Relaxed surfaces of La3Pd4As4 (Immm)

Miller indices refer to the conventional cell with roughly a = 4.2 Å, b = 4.4 Å, c = 25.5 Å. A slab's termination, or an adsorbate's site, needn't be the most stable one. Unless it was free, the lattice is the bulk crystal's, which may come from another functional.

A (001) slab with As4LaPd4 beyond the crystal's formula (As16La10Pd16), relaxed in r2SCAN:
42
Lattice="6.08 0 0 0.157 6.078 0 0 0 38.397" pbc="T T F"
As 2.496 3.678 7.922
As 0.765 5.454 7.925
Pd 1.553 1.527 8.901
Pd 4.671 4.565 8.901
La 4.593 1.525 10.229
La 1.633 4.563 10.689
As 1.558 1.524 11.398
As 4.673 4.56 11.398
Pd 6 0.082 12.83
Pd 3.096 0.065 12.899
Pd 3.16 2.996 12.856
Pd 6.092 2.985 12.899
As 1.62 4.577 14.252
As 4.591 1.528 14.381
La 1.54 1.54 15.359
La 4.658 4.578 15.359
Pd 4.628 1.49 16.839
Pd 1.665 4.53 16.76
As 2.944 0.08 17.921
As 6.081 3.137 17.921
La 0 0 19.199
La 3.119 3.039 19.199
As 0.156 2.941 20.476
As 3.293 5.998 20.476
Pd 4.572 1.548 21.637
Pd 1.609 4.588 21.558
La 1.579 1.5 23.038
La 4.697 4.538 23.038
As 1.646 4.55 24.016
As 4.617 1.501 24.145
Pd 0.145 3.093 25.498
Pd 3.077 3.082 25.541
Pd 3.141 6.013 25.498
Pd 0.237 5.996 25.567
As 1.564 1.518 26.999
As 4.679 4.554 26.999
La 4.604 1.515 27.708
La 1.644 4.553 28.168
Pd 1.566 1.513 29.496
Pd 4.684 4.551 29.496
As 5.472 0.624 30.472
As 3.741 2.4 30.475

A (001) slab with As4La2Pd2 beyond the crystal's formula (As12La8Pd10), relaxed in r2SCAN:
30
Lattice="4.2434 0 0 0 8.7088 0 0 0 33.1086" pbc="T T F"
Pd 2.122 8.707 8.278
As 2.122 2.342 8.969
As 2.122 6.363 8.968
La 0 4.353 10.023
La 0 8.707 10.153
As 2.122 2.175 11.481
As 2.122 6.53 11.48
Pd 2.122 4.352 12.614
Pd 2.122 8.708 12.667
La 0 2.184 14.047
La 0 6.522 14.042
As 2.122 4.354 15.096
As 2.122 8.706 15.127
Pd 2.122 2.185 16.527
Pd 2.122 6.518 16.518
Pd 0 0.013 16.59
Pd 0 4.347 16.582
As 0 2.178 18.013
As 0 6.535 17.982
La 2.122 0.01 19.066
La 2.122 4.348 19.062
Pd 0 6.533 20.442
Pd 0 2.179 20.495
As 0 0.001 21.629
As 0 4.356 21.628
La 2.122 6.533 22.956
La 2.122 2.178 23.086
As 0 0.168 24.14
As 0 4.19 24.14
Pd 0 6.533 24.831
